Relaxed point defects in GeMgO3 (Pnma)

Each is one defect in a periodic cell, named by the atoms that it adds and removes. Nearby atoms may have rearranged, and its site needn't be the most stable one. Unless it was free, the lattice is the bulk crystal's, which may come from another functional.

One interstitial H atom (Ge24HMg24O72, charge +1), loosely relaxed in r2SCAN+rVV10:
121
Lattice="5.785 -9.0716 0 5.785 9.0716 0 0 0 12.2427" pbc="T T T"
H 3.062 1.247 0.157
O 6.43 -5.317 1.003
O 6.413 -2.271 0.993
O 0.588 0.755 1.018
O 3.495 0.836 1.001
O 6.37 0.761 1.008
O 6.431 3.801 0.992
O 6.414 6.825 0.999
Mg 4.959 -6.801 1.112
O 3.686 -5.282 1.094
Mg 4.996 -3.78 1.107
O 9.457 -2.279 1.094
O 3.687 -2.246 1.101
Mg 5.003 -0.769 1.092
Mg 10.735 -0.762 1.109
O 9.437 0.757 1.084
Mg 5.056 2.323 1.138
O 3.695 3.766 1.128
Mg 4.993 5.3 1.113
Ge 7.936 -5.273 1.903
Ge 2.145 -2.28 1.876
Ge 7.924 -2.264 1.891
Ge 7.906 0.757 1.885
Ge 7.94 3.784 1.893
Ge 1.993 0.76 2.04
O 7.871 -3.772 2.915
O 2.131 -0.77 2.934
O 7.865 -0.75 2.902
O 7.863 2.269 2.9
O 7.881 5.297 2.906
O 2.102 2.29 2.954
O 4.981 -6.802 3.225
O 4.979 -3.778 3.213
O 10.77 -0.753 3.223
O 4.956 -0.726 3.199
O 4.965 2.256 3.218
O 4.983 5.295 3.222
Ge 5.033 -5.284 4.245
Ge 5.026 -2.257 4.219
Ge 5.03 3.782 4.238
Ge 5.033 6.805 4.248
Ge 5.038 0.759 4.263
Ge 10.807 0.758 4.251
O 6.569 -5.285 5.037
Mg 7.87 -3.77 5.034
O 6.565 -2.253 5.003
Mg 7.881 -0.756 5.028
O 0.806 0.755 4.983
O 6.576 0.757 5.041
Mg 7.883 2.27 5.026
O 6.571 3.774 5.018
Mg 7.878 5.289 5.027
O 6.572 6.802 5.035
O 3.518 -5.291 5.133
O 3.524 -2.268 5.132
O 9.303 -2.266 5.137
Mg 2.097 -0.769 5.061
O 3.518 0.756 5.143
O 9.3 0.755 5.143
Mg 2.094 2.281 5.061
O 3.519 3.784 5.134
O 8.049 -3.783 7.125
O 2.27 -0.763 7.128
O 8.053 -0.762 7.121
O 2.269 2.264 7.124
O 8.055 2.266 7.117
O 8.053 5.286 7.117
O 5.001 -6.813 7.213
Mg 3.692 -5.299 7.232
O 5.007 -3.799 7.245
Mg 3.704 -2.284 7.225
Mg 9.478 -2.269 7.234
O 5.002 -0.767 7.224
O 10.788 -0.754 7.222
Mg 3.698 0.747 7.221
Mg 9.471 0.751 7.239
O 4.995 2.267 7.235
Mg 3.695 3.785 7.218
O 5 5.292 7.228
Ge 6.534 -6.811 8.006
Ge 6.544 -3.794 8.034
Ge 0.752 -0.762 8.016
Ge 6.54 -0.765 8.012
Ge 6.543 2.263 8.007
Ge 6.541 5.288 8.012
O 6.594 -2.273 9.042
O 0.813 0.756 9.037
O 6.592 0.751 9.03
O 6.588 3.773 9.034
O 6.593 6.8 9.036
O 6.61 -5.318 9.054
O 3.705 -2.29 9.341
O 3.706 0.742 9.316
O 3.68 3.783 9.338
O 3.703 -5.307 9.356
O 9.479 -2.273 9.357
O 9.487 0.749 9.359
Ge 3.644 -0.777 10.332
Ge 3.696 2.263 10.298
Ge 3.656 -3.797 10.373
Ge 9.422 -0.762 10.374
Ge 9.439 2.258 10.377
Ge 3.65 5.293 10.377
Mg 6.586 -2.284 11.144
Mg 0.772 0.727 11.123
Mg 6.593 0.75 11.135
Mg 6.606 3.78 11.14
Mg 6.589 6.799 11.142
Mg 6.612 -5.327 11.167
O 7.899 -3.81 11.17
O 7.885 -0.767 11.17
O 2.118 -0.749 11.155
O 7.903 2.26 11.174
O 7.904 5.297 11.166
O 5.183 -6.819 11.262
O 5.171 -3.795 11.264
O 10.938 -0.768 11.267
O 5.138 -0.744 11.266
O 2.233 2.159 11.271
O 5.162 2.254 11.269
O 5.165 5.278 11.263

One interstitial H atom (Ge24HMg24O72, charge -1), loosely relaxed in r2SCAN+rVV10:
121
Lattice="5.785 -9.0716 0 5.785 9.0716 0 0 0 12.2427" pbc="T T T"
H 7.966 -0.754 0.799
O 6.418 -5.287 0.988
O 6.335 -2.33 0.999
O 0.642 0.759 0.987
O 6.335 0.821 1.001
O 6.418 3.777 0.988
O 6.426 6.804 0.986
Mg 5.016 -6.775 1.13
O 3.675 -5.287 1.097
Mg 4.972 -3.785 1.12
O 3.666 -2.267 1.095
Mg 4.979 -0.755 1.109
Mg 10.773 -0.755 1.114
O 3.666 0.757 1.096
Mg 4.972 2.276 1.121
O 3.676 3.777 1.096
Mg 5.016 5.265 1.13
O 9.556 -2.333 1.177
O 9.558 0.822 1.181
Ge 7.929 -2.102 1.792
Ge 7.93 0.591 1.793
Ge 7.926 -5.213 1.898
Ge 2.139 -2.285 1.898
Ge 2.139 0.777 1.9
Ge 7.927 3.704 1.899
O 7.861 -3.694 2.871
O 2.088 -0.754 2.909
O 7.863 2.184 2.871
O 2.085 2.305 2.902
O 7.87 5.259 2.901
O 7.856 -0.756 3.075
O 4.996 -6.784 3.248
O 4.975 -3.778 3.245
O 4.984 -0.756 3.238
O 10.777 -0.756 3.234
O 4.974 2.266 3.245
O 4.995 5.273 3.248
Ge 10.807 0.76 4.239
Ge 5.022 6.801 4.24
Ge 5.038 -5.282 4.268
Ge 5.041 -2.266 4.257
Ge 5.041 0.754 4.256
Ge 5.038 3.771 4.267
O 6.581 -5.274 5.05
Mg 7.883 -3.756 4.971
Mg 2.085 -0.756 5.011
O 0.781 0.761 5.029
Mg 7.883 2.244 4.971
Mg 2.091 2.274 5.009
O 6.581 3.763 5.048
Mg 7.875 5.286 5.008
O 6.566 6.8 5.03
O 3.511 -5.297 5.139
O 3.512 -2.266 5.135
O 6.541 -2.274 5.115
Mg 7.862 -0.756 5.067
O 3.513 0.754 5.135
O 6.542 0.762 5.115
O 3.512 3.785 5.139
O 9.311 -2.269 5.162
O 9.311 0.757 5.161
O 8.043 -3.78 7.104
O 2.257 -0.756 7.111
O 2.256 2.266 7.112
O 8.043 2.269 7.103
O 8.041 5.294 7.112
O 4.994 -6.799 7.207
Mg 3.668 -5.299 7.224
O 4.972 -3.793 7.213
Mg 3.682 -2.269 7.221
Mg 9.469 -2.276 7.226
O 4.984 -0.756 7.248
O 8.048 -0.756 7.152
O 10.771 -0.756 7.234
Mg 3.682 0.758 7.221
Mg 9.47 0.764 7.226
O 4.972 2.281 7.213
Mg 3.668 3.788 7.224
O 4.993 5.286 7.208
Ge 6.527 -6.803 8.004
Ge 6.522 -3.785 7.979
Ge 0.746 -0.757 8.007
Ge 6.526 -0.756 8.037
Ge 6.522 2.272 7.98
Ge 6.527 5.29 8.004
O 6.579 -5.288 9.016
O 6.56 -2.292 9.017
O 0.797 0.757 9.023
O 6.561 0.78 9.017
O 6.579 3.776 9.016
O 6.582 6.802 9.023
O 3.68 -5.3 9.338
O 3.68 -2.27 9.334
O 9.504 -2.291 9.324
O 3.68 0.758 9.334
O 9.503 0.779 9.324
O 3.68 3.788 9.339
Ge 9.426 -0.756 10.305
Ge 3.631 -3.783 10.351
Ge 3.625 -0.756 10.35
Ge 3.632 2.272 10.351
Ge 9.427 2.268 10.372
Ge 3.641 5.292 10.372
O 7.827 -0.756 10.946
Mg 6.579 -5.284 11.147
O 2.08 -0.756 11.123
Mg 0.784 0.761 11.148
O 2.09 2.271 11.127
Mg 6.579 3.773 11.147
O 7.874 5.289 11.127
Mg 6.568 6.8 11.148
O 5.141 -3.791 11.241
O 7.885 -3.767 11.153
Mg 6.549 -2.278 11.151
O 5.134 -0.756 11.244
O 10.916 -0.756 11.241
Mg 6.55 0.766 11.151
O 5.142 2.28 11.242
O 7.886 2.256 11.153
O 5.16 -6.795 11.252
O 5.16 5.282 11.252
